Relaxed structures: R-3m Sb2Te2Se(0001) on P42/mnm GeO2(100)

4 cells of Sb2Te2Se(0001) on 5 of GeO2(100), with [1-210] along [010]; the film is strained by +4.8% and −1.2% in the plane and −1.5% along its normal. The learned potential PET-MAD placed the film on the substrate, for up to three pairs of terminations. DFT then relaxed up to 6 Å on each side of the interface, with the rest of the substrate held and the rest of the film rigid, and the same atoms of each slab alone.

The interface (40 Ge, 80 O, 24 Sb, 12 Se and 24 Te atoms), relaxed in r2SCAN+rVV10:
180
Lattice="0 4.3996 0 -14.3764 0 0 0 0 60.48" pbc="T T F"
O -11.502 1.603 6.596
O -8.627 1.603 6.596
O -5.751 1.603 6.596
O -2.876 1.603 6.596
O -0.001 1.603 6.596
Ge -12.94 2.125 7.568
Ge -10.064 2.125 7.568
Ge -7.189 2.125 7.568
Ge -4.314 2.125 7.568
Ge -1.438 2.125 7.568
O -11.501 3.203 8.339
O -8.626 3.203 8.339
O -5.75 3.203 8.339
O -2.875 3.203 8.339
O 0 3.203 8.339
O -12.939 0.923 8.953
O -10.064 0.923 8.953
O -7.188 0.923 8.953
O -4.313 0.923 8.953
O -1.438 0.923 8.953
Ge -11.501 0.002 9.767
Ge -8.626 0.002 9.767
Ge -5.75 0.002 9.767
Ge -2.875 0.002 9.767
Ge 0 0.002 9.767
O -12.938 3.545 10.611
O -10.063 3.545 10.611
O -7.188 3.545 10.611
O -4.312 3.545 10.611
O -1.437 3.545 10.611
O -11.501 1.345 11.119
O -8.626 1.345 11.119
O -5.751 1.345 11.119
O -2.875 1.345 11.119
O 0 1.345 11.119
Ge -12.939 2.2 11.97
Ge -10.063 2.2 11.97
Ge -7.188 2.2 11.97
Ge -4.313 2.2 11.97
Ge -1.438 2.2 11.97
O -11.501 3.055 12.825
O -8.626 3.055 12.825
O -5.75 3.055 12.825
O -2.875 3.055 12.825
O 0 3.055 12.825
O -12.939 0.856 13.314
O -10.063 0.856 13.314
O -7.188 0.856 13.314
O -4.313 0.856 13.314
O -1.438 0.856 13.314
Ge -11.501 0 14.17
Ge -8.626 0 14.17
Ge -5.75 0 14.17
Ge -2.875 0 14.17
Ge 0 0 14.17
O -12.939 3.544 15.025
O -10.063 3.544 15.025
O -7.188 3.544 15.025
O -4.313 3.544 15.025
O -1.438 3.544 15.025
O -11.501 1.344 15.514
O -8.626 1.344 15.514
O -5.75 1.344 15.514
O -2.875 1.344 15.514
O 0 1.344 15.514
Ge -12.939 2.2 16.369
Ge -10.063 2.2 16.369
Ge -7.188 2.2 16.369
Ge -4.313 2.2 16.369
Ge -1.438 2.2 16.369
O -11.501 3.055 17.225
O -8.626 3.055 17.225
O -5.75 3.055 17.225
O -2.875 3.055 17.225
O 0 3.055 17.225
O -12.939 0.856 17.713
O -10.063 0.856 17.713
O -7.188 0.856 17.713
O -4.313 0.856 17.713
O -1.438 0.856 17.713
Ge -11.501 0 18.569
Ge -8.626 0 18.569
Ge -5.75 0 18.569
Ge -2.875 0 18.569
Ge 0 0 18.569
O -12.938 3.538 19.417
O -10.061 3.54 19.418
O -7.189 3.54 19.418
O -4.313 3.542 19.42
O -1.44 3.536 19.415
O -11.499 1.337 19.926
O -8.628 1.341 19.927
O -5.75 1.341 19.931
O -2.874 1.343 19.927
O 0.001 1.334 19.931
Ge -12.937 2.197 20.768
Ge -10.063 2.199 20.768
Ge -7.189 2.2 20.773
Ge -4.312 2.201 20.774
Ge -1.437 2.199 20.769
O -11.498 3.116 21.577
O -8.629 3.118 21.586
O -5.75 3.117 21.587
O -2.873 3.117 21.588
O 0.001 3.115 21.576
O -12.94 0.999 22.198
O -10.063 0.996 22.19
O -7.189 1 22.203
O -4.311 1 22.202
O -1.436 0.993 22.19
Ge -11.499 4.318 22.956
Ge -8.626 4.323 22.969
Ge -5.75 4.319 22.972
Ge -2.873 4.323 22.971
Ge 0 4.315 22.957
O -12.936 3.747 23.898
O -10.068 3.8 23.941
O -7.192 3.782 23.936
O -4.308 3.784 23.938
O -1.433 3.798 23.941
Te -9.344 2.191 26.908
Te -2.171 2.198 26.908
Te -12.96 0.057 26.988
Te -5.762 0.052 26.953
Sb -10.5 0.046 28.619
Sb -3.323 0.054 28.604
Sb -14.113 2.193 28.669
Sb -6.923 2.191 28.65
Se -8.061 0.05 30.402
Se -0.876 0.058 30.414
Se -11.658 2.195 30.38
Se -4.468 2.191 30.391
Sb -12.791 0.021 32.15
Sb -5.603 0.021 32.15
Sb -9.197 2.221 32.15
Sb -2.009 2.221 32.15
Te -10.366 0.023 33.853
Te -3.177 0.023 33.853
Te -13.96 2.223 33.853
Te -6.771 2.223 33.853
Te -8.068 0.021 36.934
Te -0.88 0.021 36.934
Te -11.662 2.221 36.934
Te -4.474 2.221 36.934
Sb -12.825 0.019 38.637
Sb -5.636 0.019 38.637
Sb -9.23 2.218 38.637
Sb -2.042 2.218 38.637
Se -10.414 0.023 40.389
Se -3.226 0.023 40.389
Se -14.008 2.222 40.389
Se -6.82 2.222 40.389
Sb -7.999 0.021 42.142
Sb -0.811 0.021 42.142
Sb -11.593 2.221 42.142
Sb -4.405 2.221 42.142
Te -12.762 0.023 43.845
Te -5.573 0.023 43.845
Te -9.168 2.223 43.845
Te -1.979 2.223 43.845
Te -10.464 0.021 46.926
Te -3.276 0.021 46.926
Te -14.058 2.221 46.926
Te -6.87 2.221 46.926
Sb -8.033 0.019 48.629
Sb -0.844 0.019 48.629
Sb -11.627 2.218 48.629
Sb -4.438 2.218 48.629
Se -12.748 0.025 50.388
Se -5.559 0.025 50.388
Se -9.153 2.225 50.388
Se -1.965 2.225 50.388
Sb -10.305 0.021 52.153
Sb -3.117 0.021 52.153
Sb -13.899 2.221 52.153
Sb -6.711 2.221 52.153
Te -7.858 0.022 53.841
Te -0.669 0.022 53.841
Te -11.452 2.222 53.841
Te -4.264 2.222 53.841

The strained slab of R-3m Sb2Te2Se(0001) alone (24 Sb, 12 Se and 24 Te atoms), relaxed in r2SCAN+rVV10:
60
Lattice="0 4.3996 0 -14.3764 0 0 0 0 40.32" pbc="T T F"
Te -9.341 2.197 6.714
Te -2.152 2.197 6.715
Te -12.935 4.397 6.715
Te -5.747 4.397 6.714
Sb -14.092 2.196 8.412
Sb -6.905 2.196 8.412
Sb -10.498 4.396 8.412
Sb -3.311 4.396 8.412
Se -11.64 2.196 10.164
Se -4.452 2.196 10.164
Se -8.046 4.396 10.164
Se -0.858 4.396 10.164
Sb -9.178 2.195 11.92
Sb -1.99 2.195 11.92
Sb -12.772 4.395 11.92
Sb -5.584 4.395 11.92
Te -13.941 2.197 13.623
Te -6.753 2.197 13.623
Te -10.347 4.396 13.623
Te -3.158 4.396 13.623
Te -11.643 2.195 16.705
Te -4.455 2.195 16.705
Te -8.049 4.394 16.705
Te -0.861 4.394 16.705
Sb -9.212 2.192 18.407
Sb -2.023 2.192 18.407
Sb -12.806 4.392 18.407
Sb -5.618 4.392 18.407
Se -13.989 2.196 20.159
Se -6.801 2.196 20.159
Se -10.395 4.396 20.159
Se -3.207 4.396 20.159
Sb -11.574 2.195 21.912
Sb -4.386 2.195 21.912
Sb -7.98 4.395 21.912
Sb -0.792 4.395 21.912
Te -9.149 2.197 23.614
Te -1.96 2.197 23.614
Te -12.743 4.396 23.614
Te -5.554 4.396 23.614
Te -14.039 2.195 26.696
Te -6.851 2.195 26.696
Te -10.445 4.394 26.696
Te -3.257 4.394 26.696
Sb -11.608 2.192 28.399
Sb -4.42 2.192 28.399
Sb -8.014 4.392 28.399
Sb -0.825 4.392 28.399
Se -9.135 2.199 30.157
Se -1.946 2.199 30.157
Se -12.729 4.399 30.157
Se -5.54 4.399 30.157
Sb -13.88 2.195 31.923
Sb -6.692 2.195 31.923
Sb -10.286 4.394 31.923
Sb -3.098 4.394 31.923
Te -11.433 2.196 33.611
Te -4.245 2.196 33.611
Te -7.839 4.396 33.611
Te -0.651 4.396 33.611
